Relaxed structures from a DFT study of Pt on W's site in free-standing monolayer 2H-WSe2

They can include metastable forms and reference structures, such as a clean host or a free molecule. Learned potentials proposed many of the starting structures, and made any amorphous part.

A slab (PtSe72W35, charge +1, net moment 1 μB), relaxed in r2SCAN+rVV10:
108
Lattice="19.7951 0 0 -9.8975 17.143 0 0 0 19" pbc="T T F"
Se 3.313 1.934 7.849
Se 6.611 1.917 7.838
Se 9.898 1.913 7.833
Se 13.186 1.916 7.839
Se -1.641 4.767 7.849
Se 1.644 4.773 7.846
Se 4.954 4.777 7.846
Se 8.25 4.769 7.839
Se 11.546 4.769 7.838
Se 14.842 4.775 7.846
Se -3.296 7.613 7.845
Se 3.297 7.614 7.846
Se 6.599 7.62 7.835
Se 9.898 7.621 7.834
Se 13.197 7.62 7.834
Se -4.936 10.46 7.83
Se -1.643 10.465 7.836
Se 1.644 10.465 7.836
Se 4.936 10.46 7.832
Se 8.244 10.47 7.823
Se 11.55 10.47 7.823
Se -6.55 13.293 7.795
Se -3.277 13.319 7.829
Se 0 13.325 7.831
Se 3.277 13.319 7.83
Se 6.548 13.292 7.797
Se 9.897 13.333 7.818
Se -8.09 16.151 7.775
Se -4.881 16.171 7.795
Se -1.634 16.192 7.831
Se 1.635 16.192 7.832
Se 4.883 16.172 7.799
Se 8.092 16.15 7.78
Se 16.485 1.934 7.852
Se 0 7.611 7.857
Se 0.006 1.793 8.061
Pt 9.898 16.605 9.377
W 3.441 0.019 9.482
W 6.615 -0.002 9.497
W 9.898 0.008 9.501
W 16.358 0.021 9.485
W 4.968 2.873 9.511
W 8.257 2.863 9.504
W 11.539 2.863 9.504
W 14.828 2.873 9.512
W -3.299 5.718 9.519
W 0.001 5.708 9.532
W 3.299 5.718 9.52
W 6.604 5.724 9.508
W 9.898 5.721 9.503
W 13.191 5.724 9.507
W -1.652 8.572 9.512
W 1.652 8.572 9.513
W 4.951 8.567 9.506
W 8.248 8.576 9.498
W 11.548 8.576 9.497
W 14.845 8.567 9.504
W -6.59 11.42 9.489
W -3.291 11.418 9.498
W 0 11.424 9.503
W 3.291 11.418 9.5
W 6.589 11.42 9.49
W 9.898 11.426 9.481
W -8.165 14.257 9.458
W -4.932 14.275 9.485
W -1.639 14.284 9.497
W 1.639 14.284 9.498
W 4.932 14.274 9.487
W 8.163 14.255 9.461
W 3.282 17.141 9.499
W 1.704 2.929 9.55
W 18.092 2.922 9.558
Se 9.898 13.357 11.113
Se -8.165 16.2 11.092
Se 8.168 16.196 11.094
Se 3.336 1.903 11.178
Se 6.617 1.907 11.17
Se 9.898 1.909 11.173
Se 13.178 1.907 11.171
Se 16.457 1.904 11.183
Se -0.004 1.97 11.191
Se -1.659 4.802 11.224
Se 1.659 4.801 11.225
Se 4.964 4.775 11.181
Se 8.254 4.768 11.172
Se 11.542 4.769 11.172
Se 14.832 4.776 11.18
Se -3.305 7.627 11.179
Se 0 7.63 11.181
Se 3.305 7.627 11.18
Se 6.606 7.628 11.173
Se 9.898 7.628 11.166
Se 13.19 7.628 11.172
Se -4.946 10.474 11.164
Se -1.648 10.477 11.174
Se 1.648 10.477 11.175
Se 4.946 10.473 11.166
Se 8.252 10.485 11.156
Se 11.543 10.485 11.156
Se -6.574 13.317 11.161
Se -3.288 13.326 11.158
Se 0 13.33 11.169
Se 3.287 13.325 11.16
Se 6.573 13.315 11.163
Se -4.897 16.164 11.18
Se -1.638 16.189 11.166
Se 1.638 16.189 11.167
Se 4.898 16.164 11.181

A slab (PtSe72W35, charge +2, net moment 2 μB), relaxed in HSE06:
108
Lattice="19.7233 0 0 -9.8616 17.0809 0 0 0 19" pbc="T T F"
Se 3.265 1.866 7.823
Se 6.569 1.891 7.812
Se 9.848 1.899 7.811
Se 13.116 1.902 7.81
Se 16.375 1.918 7.793
Se -0.048 2.03 7.756
Se 4.929 4.735 7.806
Se 8.209 4.744 7.813
Se -1.668 4.81 7.751
Se 1.64 4.788 7.761
Se 11.487 4.75 7.81
Se 14.764 4.768 7.802
Se -3.298 7.606 7.804
Se -0.001 7.61 7.803
Se 3.294 7.598 7.806
Se 6.576 7.593 7.809
Se 9.854 7.595 7.818
Se 13.135 7.6 7.812
Se -4.922 10.428 7.822
Se -1.636 10.44 7.811
Se 1.652 10.444 7.808
Se 4.941 10.444 7.819
Se 8.225 10.444 7.827
Se 11.503 10.438 7.827
Se -6.531 13.243 7.829
Se -3.263 13.269 7.823
Se 0.011 13.283 7.817
Se 3.294 13.288 7.825
Se 6.579 13.293 7.819
Se -4.878 16.093 7.826
Se -1.632 16.126 7.82
Se 1.64 16.134 7.817
Se 4.905 16.121 7.799
Se 9.876 13.297 7.867
Se -8.11 16.063 7.859
Se 8.226 16.2 7.918
W 1.632 2.922 9.435
W 17.99 2.943 9.42
W -0.007 5.694 9.45
W 6.59 -0.001 9.487
W 9.863 0.006 9.481
W 13.143 0.003 9.481
W 16.325 0.043 9.49
W 4.921 2.836 9.472
W 8.205 2.844 9.477
W 11.483 2.853 9.476
W 14.755 2.871 9.467
W -3.296 5.706 9.462
W 3.277 5.688 9.461
W 6.564 5.694 9.472
W 9.85 5.695 9.477
W 13.13 5.705 9.473
W -1.648 8.542 9.47
W 1.649 8.545 9.468
W 4.937 8.538 9.474
W 8.211 8.539 9.482
W 11.499 8.54 9.485
W 14.787 8.533 9.478
W -3.273 11.375 9.485
W 0.01 11.384 9.478
W 3.291 11.385 9.48
W 6.581 11.396 9.489
W 9.868 11.378 9.501
W 13.161 11.361 9.496
W -8.127 14.18 9.531
W -4.897 14.202 9.501
W -1.627 14.227 9.486
W 1.646 14.238 9.482
W 4.94 14.241 9.49
W 8.179 14.224 9.514
W -6.504 17.026 9.505
Pt 10.014 16.698 9.609
Se -0.04 1.848 10.956
Se 3.247 1.9 11.12
Se 6.565 1.903 11.146
Se 9.849 1.904 11.145
Se 13.125 1.911 11.139
Se 16.403 1.946 11.126
Se 4.919 4.739 11.13
Se 8.205 4.745 11.138
Se -1.65 4.771 11.137
Se 1.626 4.765 11.133
Se 11.491 4.75 11.14
Se 14.774 4.766 11.132
Se -3.288 7.59 11.136
Se 0 7.591 11.122
Se 3.286 7.586 11.129
Se 6.568 7.586 11.143
Se 9.852 7.587 11.145
Se 13.141 7.59 11.146
Se -1.629 10.427 11.144
Se 1.65 10.432 11.142
Se 4.932 10.432 11.142
Se 0.015 13.278 11.147
Se 3.287 13.282 11.143
Se -1.625 16.129 11.148
Se 1.639 16.136 11.146
Se 8.155 16.146 11.148
Se -4.911 10.413 11.152
Se 8.215 10.43 11.154
Se 11.508 10.421 11.161
Se -6.505 13.217 11.189
Se -3.249 13.262 11.159
Se 6.556 13.273 11.174
Se 9.866 13.273 11.166
Se -8.032 16.023 11.249
Se -4.86 16.101 11.171
Se 4.894 16.129 11.177

A slab (PtSe72W35, charge +2), relaxed in HSE06:
108
Lattice="19.7233 0 0 -9.8616 17.0809 0 0 0 19" pbc="T T F"
Se -0.046 2.036 7.749
Se -1.669 4.812 7.75
Se 3.266 1.864 7.823
Se 6.569 1.892 7.813
Se 9.847 1.9 7.812
Se 13.115 1.904 7.811
Se 16.373 1.918 7.793
Se 4.928 4.735 7.807
Se 8.209 4.744 7.814
Se 1.641 4.789 7.761
Se 11.486 4.751 7.811
Se 14.763 4.769 7.802
Se -3.298 7.607 7.804
Se 0 7.611 7.803
Se 3.294 7.599 7.807
Se 6.576 7.593 7.81
Se 9.854 7.595 7.818
Se 13.135 7.601 7.812
Se -4.921 10.428 7.821
Se -1.634 10.441 7.812
Se 1.653 10.445 7.809
Se 4.941 10.445 7.82
Se 8.225 10.445 7.828
Se 11.504 10.438 7.827
Se -6.528 13.242 7.829
Se -3.261 13.269 7.823
Se 0.013 13.284 7.817
Se 3.295 13.289 7.826
Se 6.58 13.295 7.821
Se -4.877 16.093 7.826
Se -1.631 16.127 7.821
Se 1.64 16.135 7.818
Se 4.904 16.122 7.799
Se 9.877 13.298 7.868
Se -8.11 16.061 7.862
Se 8.228 16.207 7.924
W 1.63 2.919 9.432
W 17.988 2.946 9.42
W -0.008 5.694 9.449
W 6.591 -0.001 9.487
W 9.863 0.007 9.481
W 13.143 0.004 9.482
W 16.32 0.044 9.491
W 4.92 2.835 9.473
W 8.205 2.845 9.478
W 11.483 2.854 9.477
W 14.754 2.873 9.467
W -3.297 5.707 9.462
W 3.277 5.688 9.462
W 6.564 5.694 9.474
W 9.849 5.696 9.478
W 13.13 5.706 9.474
W -1.647 8.543 9.47
W 1.649 8.546 9.469
W 4.937 8.538 9.476
W 8.211 8.54 9.483
W 11.499 8.541 9.485
W 14.788 8.533 9.479
W -6.561 11.36 9.496
W -3.272 11.375 9.486
W 0.011 11.384 9.479
W 3.292 11.385 9.481
W 6.581 11.396 9.489
W 9.869 11.379 9.502
W -8.123 14.177 9.532
W -4.895 14.202 9.501
W -1.626 14.227 9.486
W 1.647 14.239 9.483
W 4.941 14.243 9.491
W 8.18 14.225 9.515
W -6.503 17.025 9.505
Pt 10.016 16.691 9.616
Se -0.047 1.842 10.946
Se 3.244 1.899 11.119
Se 6.564 1.903 11.146
Se 9.849 1.905 11.146
Se 13.124 1.913 11.14
Se 16.401 1.948 11.127
Se 4.918 4.739 11.131
Se 8.205 4.746 11.14
Se -1.651 4.773 11.137
Se 1.625 4.762 11.131
Se 11.49 4.751 11.141
Se 14.774 4.767 11.132
Se -3.288 7.59 11.137
Se 0.001 7.59 11.122
Se 3.286 7.586 11.131
Se 6.568 7.586 11.145
Se 9.852 7.588 11.146
Se 13.141 7.591 11.146
Se -1.628 10.427 11.144
Se 1.65 10.433 11.143
Se 4.932 10.433 11.144
Se 0.015 13.278 11.148
Se 3.287 13.283 11.144
Se -1.624 16.13 11.149
Se 1.639 16.138 11.147
Se -4.91 10.413 11.152
Se 8.215 10.431 11.154
Se 11.509 10.422 11.162
Se -6.501 13.215 11.189
Se -3.248 13.262 11.159
Se 6.556 13.273 11.175
Se 9.867 13.274 11.167
Se -4.859 16.102 11.171
Se 4.894 16.129 11.18
Se 8.153 16.146 11.151
Se -8.027 16.019 11.251

A slab (PtSe72W35, charge +1, net moment 3 μB), relaxed in HSE06:
108
Lattice="19.7233 0 0 -9.8616 17.0809 0 0 0 19" pbc="T T F"
Se 3.312 1.919 7.843
Se 6.593 1.905 7.835
Se 9.862 1.904 7.833
Se 13.132 1.905 7.836
Se 16.412 1.919 7.844
Se -1.643 4.762 7.821
Se 1.643 4.762 7.821
Se 4.94 4.759 7.838
Se 8.222 4.753 7.836
Se 11.502 4.753 7.836
Se 14.784 4.759 7.839
Se -3.288 7.59 7.838
Se 0 7.587 7.846
Se 3.288 7.59 7.837
Se 6.578 7.597 7.833
Se 9.862 7.598 7.835
Se 13.146 7.597 7.833
Se -4.921 10.427 7.834
Se -1.638 10.429 7.833
Se 1.639 10.43 7.833
Se 4.922 10.428 7.834
Se 8.218 10.441 7.831
Se 11.506 10.441 7.831
Se -6.531 13.255 7.812
Se -3.266 13.272 7.834
Se 0 13.276 7.833
Se 3.267 13.272 7.835
Se 6.532 13.255 7.813
Se 9.862 13.3 7.845
Se -8.089 16.115 7.83
Se -4.863 16.11 7.806
Se -1.627 16.13 7.832
Se 1.628 16.13 7.833
Se 4.864 16.11 7.807
Se 8.09 16.116 7.831
Se 0 1.857 7.952
W 3.427 0.014 9.492
W 9.862 0.006 9.498
W 16.297 0.014 9.493
W 1.699 2.916 9.512
W 4.956 2.861 9.501
W 8.227 2.854 9.499
W 11.497 2.854 9.499
W 14.768 2.861 9.502
W 18.025 2.916 9.512
W -3.285 5.697 9.503
W 0 5.682 9.506
W 3.285 5.697 9.503
W 6.582 5.706 9.5
W 9.862 5.702 9.499
W 13.142 5.706 9.5
W -1.647 8.539 9.501
W 1.647 8.539 9.501
W 4.933 8.536 9.499
W 8.218 8.548 9.497
W 11.507 8.548 9.497
W 14.791 8.536 9.499
W -6.564 11.381 9.495
W -3.277 11.377 9.497
W 0 11.38 9.499
W 3.278 11.377 9.498
W 6.565 11.381 9.495
W 9.862 11.388 9.492
W -8.13 14.211 9.486
W -4.91 14.222 9.494
W -1.632 14.231 9.497
W 1.633 14.231 9.498
W 4.911 14.222 9.494
W 8.131 14.211 9.487
Pt 9.863 16.565 9.465
W -3.263 17.078 9.497
W 3.264 17.078 9.498
Se 0.001 1.897 11.102
Se 9.862 13.306 11.131
Se -8.109 16.127 11.131
Se 8.111 16.127 11.131
Se 3.319 1.91 11.16
Se 6.594 1.902 11.162
Se 9.862 1.904 11.165
Se 13.13 1.902 11.163
Se 16.405 1.911 11.161
Se -1.647 4.77 11.194
Se 1.648 4.77 11.193
Se 4.943 4.759 11.164
Se 8.223 4.753 11.162
Se 11.501 4.753 11.163
Se 14.781 4.759 11.164
Se -3.29 7.594 11.165
Se 0 7.592 11.16
Se 3.291 7.594 11.165
Se 6.58 7.599 11.164
Se 9.862 7.6 11.159
Se 13.144 7.599 11.164
Se -4.924 10.431 11.16
Se -1.64 10.433 11.165
Se 1.641 10.433 11.165
Se 4.925 10.431 11.16
Se 8.22 10.445 11.158
Se 11.504 10.445 11.158
Se -6.538 13.261 11.171
Se -3.27 13.274 11.158
Se 0 13.277 11.163
Se 3.27 13.274 11.158
Se 6.539 13.261 11.171
Se -4.868 16.108 11.182
Se -1.628 16.129 11.163
Se 1.628 16.129 11.163
Se 4.869 16.109 11.183

A slab (PtSe72W35, charge +1, net moment 1 μB), relaxed in HSE06:
108
Lattice="19.7233 0 0 -9.8616 17.0809 0 0 0 19" pbc="T T F"
Se 6.587 1.909 7.838
Se 9.861 1.906 7.834
Se 13.135 1.909 7.839
Se -1.638 4.752 7.848
Se 1.638 4.758 7.846
Se 4.935 4.762 7.847
Se 8.219 4.753 7.84
Se 11.502 4.753 7.839
Se 14.787 4.76 7.847
Se -3.285 7.586 7.846
Se 3.283 7.587 7.847
Se 6.573 7.593 7.836
Se 9.861 7.594 7.835
Se 13.148 7.593 7.835
Se -4.918 10.422 7.831
Se -1.638 10.426 7.837
Se 1.636 10.426 7.837
Se 4.915 10.421 7.832
Se 8.213 10.433 7.824
Se 11.508 10.433 7.824
Se -6.524 13.243 7.795
Se 6.519 13.241 7.796
Se -3.265 13.27 7.83
Se -0.001 13.275 7.832
Se 3.262 13.27 7.831
Se 9.859 13.285 7.819
Se -8.061 16.091 7.779
Se -4.861 16.111 7.795
Se -1.628 16.132 7.831
Se 1.626 16.132 7.832
Se 4.86 16.112 7.799
Se 8.06 16.089 7.782
Se 3.302 1.929 7.851
Se 16.421 1.929 7.852
Se -0.001 7.583 7.859
Se 0.003 1.785 8.064
Pt 9.86 16.543 9.37
W 3.429 0.016 9.478
W 9.861 0.007 9.498
W 16.297 0.018 9.48
W 1.7 2.923 9.549
W 4.952 2.864 9.508
W 8.226 2.853 9.501
W 11.496 2.853 9.501
W 14.77 2.863 9.509
W -3.288 5.7 9.517
W 0 5.686 9.53
W 3.286 5.7 9.518
W 6.58 5.705 9.506
W 9.861 5.701 9.501
W 13.142 5.704 9.505
W -1.648 8.541 9.51
W 1.645 8.541 9.511
W 4.931 8.536 9.503
W 8.216 8.546 9.495
W 11.505 8.546 9.495
W 14.79 8.536 9.502
W -6.565 11.379 9.487
W -3.28 11.377 9.496
W -0.002 11.382 9.501
W 3.277 11.377 9.497
W 6.562 11.378 9.487
W 9.86 11.385 9.478
W -8.132 14.204 9.455
W -4.914 14.222 9.482
W -1.634 14.232 9.495
W 1.631 14.232 9.496
W 4.911 14.221 9.484
W 8.127 14.202 9.457
W -3.268 17.078 9.494
W 3.266 17.078 9.496
W 18.023 2.916 9.553
Se 8.221 10.448 11.15
Se 11.5 10.448 11.149
Se 9.86 13.309 11.105
Se -8.138 16.141 11.08
Se 8.138 16.136 11.082
Se 3.327 1.896 11.17
Se 6.593 1.9 11.164
Se 9.861 1.902 11.167
Se 13.128 1.9 11.164
Se 16.393 1.897 11.174
Se -0.004 1.961 11.18
Se -1.656 4.785 11.219
Se 1.653 4.786 11.221
Se 4.946 4.759 11.175
Se 8.223 4.752 11.166
Se 11.499 4.752 11.166
Se 14.776 4.759 11.174
Se -3.295 7.6 11.174
Se -0.002 7.602 11.175
Se 3.292 7.601 11.175
Se 6.581 7.601 11.167
Se 9.861 7.601 11.159
Se 13.141 7.601 11.166
Se -4.929 10.435 11.159
Se -1.643 10.439 11.169
Se 1.64 10.439 11.169
Se 4.925 10.435 11.16
Se -6.549 13.268 11.155
Se -3.277 13.277 11.152
Se -0.002 13.281 11.163
Se 3.273 13.277 11.154
Se 6.545 13.265 11.157
Se -4.878 16.105 11.173
Se -1.632 16.13 11.161
Se 1.63 16.129 11.162
Se 4.877 16.105 11.173

A slab (PtSe72W35, charge +1, net moment 1 μB), relaxed in HSE06:
108
Lattice="19.7233 0 0 -9.8616 17.0809 0 0 0 19" pbc="T T F"
Se 6.588 1.909 7.839
Se 9.861 1.906 7.834
Se 13.135 1.91 7.839
Se -1.638 4.759 7.847
Se 1.636 4.753 7.849
Se 4.935 4.761 7.848
Se 8.22 4.753 7.84
Se 11.503 4.753 7.84
Se 14.788 4.762 7.848
Se -3.284 7.587 7.847
Se 3.284 7.587 7.846
Se 6.574 7.593 7.836
Se 9.862 7.594 7.835
Se 13.149 7.594 7.836
Se -4.916 10.422 7.832
Se -1.636 10.427 7.837
Se 1.637 10.427 7.837
Se 4.917 10.422 7.832
Se 8.214 10.433 7.823
Se 11.509 10.433 7.824
Se -6.52 13.241 7.795
Se 6.523 13.243 7.795
Se -3.262 13.27 7.83
Se 0 13.276 7.832
Se 3.264 13.27 7.83
Se 9.863 13.285 7.818
Se -8.06 16.089 7.78
Se -4.861 16.113 7.799
Se -1.627 16.132 7.832
Se 1.627 16.132 7.832
Se 4.859 16.112 7.796
Se 8.058 16.092 7.777
Se 3.302 1.93 7.852
Se 16.42 1.93 7.853
Se 0 7.584 7.859
Se -0.004 1.785 8.066
Pt 9.862 16.541 9.369
W 3.425 0.019 9.479
W 9.861 0.007 9.499
W 16.293 0.016 9.478
W 4.952 2.864 9.509
W 8.227 2.854 9.502
W 11.496 2.854 9.502
W 14.77 2.866 9.509
W -3.287 5.7 9.519
W -0.001 5.688 9.53
W 3.287 5.7 9.518
W 6.581 5.705 9.506
W 9.861 5.701 9.501
W 13.143 5.705 9.506
W -1.646 8.541 9.511
W 1.647 8.541 9.511
W 4.932 8.537 9.503
W 8.217 8.546 9.495
W 11.506 8.546 9.495
W 14.791 8.537 9.503
W -6.563 11.378 9.487
W -3.278 11.377 9.497
W 0 11.382 9.502
W 3.279 11.377 9.497
W 6.564 11.379 9.486
W 9.862 11.385 9.477
W -8.128 14.203 9.455
W -4.912 14.22 9.483
W -1.632 14.232 9.496
W 1.633 14.232 9.495
W 4.913 14.222 9.482
W 8.131 14.205 9.455
W -3.266 17.078 9.496
W 3.267 17.078 9.495
W 1.699 2.916 9.553
W 18.023 2.924 9.551
Se 8.222 10.449 11.149
Se 11.501 10.449 11.149
Se 9.862 13.31 11.104
Se -8.139 16.136 11.081
Se 8.137 16.142 11.081
Se 3.329 1.898 11.174
Se 6.595 1.9 11.165
Se 9.861 1.903 11.167
Se 13.129 1.9 11.164
Se 16.395 1.896 11.171
Se 0.002 1.966 11.183
Se -1.654 4.789 11.223
Se 1.654 4.787 11.22
Se 4.946 4.76 11.175
Se 8.224 4.753 11.166
Se 11.499 4.752 11.166
Se 14.776 4.76 11.176
Se -3.293 7.602 11.175
Se 0.001 7.603 11.176
Se 3.294 7.601 11.175
Se 6.582 7.602 11.166
Se 9.862 7.602 11.159
Se 13.141 7.602 11.167
Se -4.927 10.436 11.16
Se -1.641 10.44 11.17
Se 1.642 10.44 11.169
Se 4.928 10.436 11.159
Se -6.546 13.266 11.156
Se -3.274 13.277 11.154
Se 0.001 13.282 11.163
Se 3.276 13.277 11.153
Se 6.549 13.268 11.155
Se -4.879 16.106 11.172
Se -1.631 16.13 11.162
Se 1.631 16.13 11.161
Se 4.877 16.105 11.173

A slab (PtSe72W35, net moment 2 μB), relaxed in HSE06:
108
Lattice="19.7233 0 0 -9.8616 17.0809 0 0 0 19" pbc="T T F"
Se -6.5 13.224 7.724
Se 6.5 13.224 7.723
Se 9.862 13.263 7.725
Se -8.008 16.071 7.657
Se -4.841 16.115 7.744
Se 4.841 16.115 7.744
Se 8.008 16.07 7.656
Se 6.575 1.911 7.819
Se 9.862 1.906 7.812
Se 13.148 1.911 7.819
Se 8.216 4.745 7.815
Se 11.508 4.745 7.815
Se 4.926 4.752 7.83
Se 14.798 4.752 7.83
Se -3.277 7.583 7.819
Se 0 7.576 7.84
Se 3.277 7.583 7.819
Se 6.568 7.581 7.802
Se 9.862 7.581 7.796
Se 13.155 7.581 7.802
Se -4.908 10.412 7.786
Se -1.633 10.422 7.803
Se 1.632 10.422 7.803
Se 4.907 10.412 7.785
Se 8.207 10.417 7.766
Se 11.517 10.417 7.766
Se -3.253 13.268 7.785
Se 0 13.275 7.795
Se 3.253 13.267 7.785
Se -1.623 16.134 7.801
Se 1.623 16.135 7.801
Se 3.257 1.952 7.859
Se 16.467 1.952 7.859
Se -1.627 4.737 7.873
Se 1.627 4.737 7.872
Se 0 1.766 8.083
Pt 9.861 16.459 9.176
W 3.433 0.001 9.419
W 16.291 0 9.419
W 8.217 8.541 9.449
W 11.507 8.541 9.45
W -6.56 11.375 9.428
W 6.56 11.374 9.427
W 9.862 11.38 9.404
W -8.124 14.198 9.354
W -4.91 14.219 9.426
W 4.91 14.219 9.425
W 8.123 14.197 9.353
W 9.862 0.004 9.471
W 8.223 2.849 9.477
W 11.501 2.849 9.478
W 4.943 2.859 9.495
W 14.781 2.859 9.495
W -3.291 5.712 9.502
W 0 5.709 9.536
W 3.291 5.712 9.501
W 6.578 5.699 9.479
W 9.862 5.696 9.471
W 13.146 5.699 9.48
W -4.93 8.538 9.466
W -1.645 8.546 9.485
W 1.645 8.546 9.484
W 4.931 8.538 9.466
W -3.278 11.377 9.454
W 0 11.385 9.466
W 3.278 11.377 9.454
W -1.631 14.231 9.458
W 1.631 14.231 9.458
W -3.266 17.073 9.463
W 3.267 17.072 9.463
W -1.66 2.915 9.606
W 1.66 2.915 9.607
Se -8.196 16.168 10.944
Se 8.195 16.167 10.944
Se 9.861 13.321 11.007
Se 6.59 1.89 11.139
Se 9.862 1.898 11.14
Se 13.133 1.889 11.14
Se 8.224 4.75 11.138
Se 11.5 4.75 11.138
Se -3.298 7.616 11.149
Se 3.299 7.616 11.148
Se 6.584 7.606 11.128
Se 9.862 7.605 11.118
Se 13.139 7.606 11.129
Se -4.934 10.443 11.113
Se -1.645 10.449 11.134
Se 1.645 10.449 11.133
Se 4.934 10.443 11.113
Se 8.227 10.457 11.088
Se 11.496 10.457 11.088
Se -6.566 13.277 11.083
Se -3.283 13.278 11.107
Se 0 13.282 11.127
Se 3.284 13.278 11.106
Se 6.565 13.277 11.082
Se -4.889 16.093 11.127
Se -1.633 16.124 11.13
Se 1.634 16.124 11.13
Se 4.89 16.093 11.126
Se 3.318 1.873 11.157
Se 16.406 1.872 11.157
Se -1.668 4.821 11.217
Se 1.668 4.822 11.217
Se 4.945 4.758 11.155
Se 14.778 4.757 11.155
Se 0 7.628 11.164
Se 0.001 2.102 11.344

A slab (PtSe72W35), relaxed in HSE06:
108
Lattice="19.7233 0 0 -9.8616 17.0809 0 0 0 19" pbc="T T F"
Se -6.496 13.213 7.732
Se 6.497 13.213 7.731
Se 9.862 13.253 7.742
Se -8.01 16.049 7.664
Se 8.012 16.05 7.663
Se 6.567 1.914 7.829
Se 9.862 1.904 7.816
Se 13.156 1.914 7.83
Se 8.216 4.742 7.82
Se 11.508 4.742 7.821
Se 4.925 4.754 7.832
Se 14.798 4.755 7.834
Se -3.274 7.583 7.825
Se 0 7.578 7.842
Se 3.274 7.583 7.824
Se 6.566 7.577 7.809
Se 9.862 7.576 7.802
Se 13.157 7.577 7.81
Se -4.905 10.408 7.793
Se -1.632 10.424 7.811
Se 1.632 10.425 7.811
Se 4.905 10.408 7.792
Se 8.207 10.411 7.773
Se 11.517 10.41 7.774
Se -3.255 13.271 7.793
Se 0 13.281 7.803
Se 3.255 13.271 7.793
Se -4.869 16.122 7.769
Se -1.631 16.139 7.81
Se 1.632 16.139 7.81
Se 4.869 16.123 7.769
Se 3.26 1.946 7.856
Se 16.462 1.947 7.857
Se -1.632 4.734 7.888
Se 1.631 4.733 7.888
Se -0.002 1.738 8.124
Pt 9.863 16.393 9.211
W 3.404 0.03 9.439
W 16.319 0.031 9.439
W -6.558 11.365 9.437
W 6.558 11.365 9.436
W 9.862 11.368 9.414
W -8.11 14.183 9.369
W -4.915 14.212 9.437
W 4.915 14.213 9.436
W 8.111 14.183 9.368
W 9.862 0.006 9.478
W 8.223 2.847 9.484
W 11.5 2.847 9.484
W 4.93 2.868 9.504
W 14.792 2.868 9.505
W -3.299 5.715 9.509
W 0 5.719 9.542
W 3.298 5.715 9.508
W 6.576 5.694 9.485
W 9.862 5.692 9.477
W 13.147 5.695 9.486
W -4.927 8.536 9.474
W -1.641 8.546 9.492
W 1.641 8.546 9.491
W 4.927 8.536 9.473
W 8.217 8.535 9.457
W 11.507 8.535 9.457
W -3.279 11.378 9.462
W 0 11.389 9.473
W 3.279 11.379 9.461
W -1.633 14.234 9.466
W 1.633 14.234 9.466
W -3.278 17.074 9.472
W 3.279 17.074 9.473
W -1.65 2.887 9.613
W 1.649 2.886 9.613
Se 9.861 13.306 11.017
Se -8.188 16.134 10.971
Se 8.19 16.134 10.97
Se 6.584 1.894 11.144
Se 9.861 1.897 11.148
Se 13.139 1.894 11.145
Se 8.223 4.747 11.144
Se 11.499 4.747 11.145
Se 6.582 7.601 11.134
Se 9.861 7.599 11.125
Se 13.141 7.602 11.135
Se -4.93 10.438 11.122
Se 4.931 10.438 11.121
Se 8.225 10.447 11.098
Se 11.498 10.447 11.098
Se -1.644 10.451 11.14
Se 1.645 10.451 11.14
Se -6.558 13.26 11.099
Se -3.282 13.28 11.116
Se 0 13.287 11.135
Se 3.283 13.28 11.115
Se 6.559 13.26 11.097
Se -4.904 16.097 11.128
Se -1.638 16.128 11.136
Se 1.639 16.128 11.136
Se 4.905 16.097 11.128
Se 3.322 1.877 11.177
Se 16.401 1.877 11.178
Se -1.672 4.819 11.214
Se 1.672 4.818 11.213
Se 4.945 4.762 11.167
Se 14.778 4.763 11.168
Se -3.295 7.617 11.157
Se 0 7.629 11.175
Se 3.295 7.616 11.156
Se 0 2.093 11.337
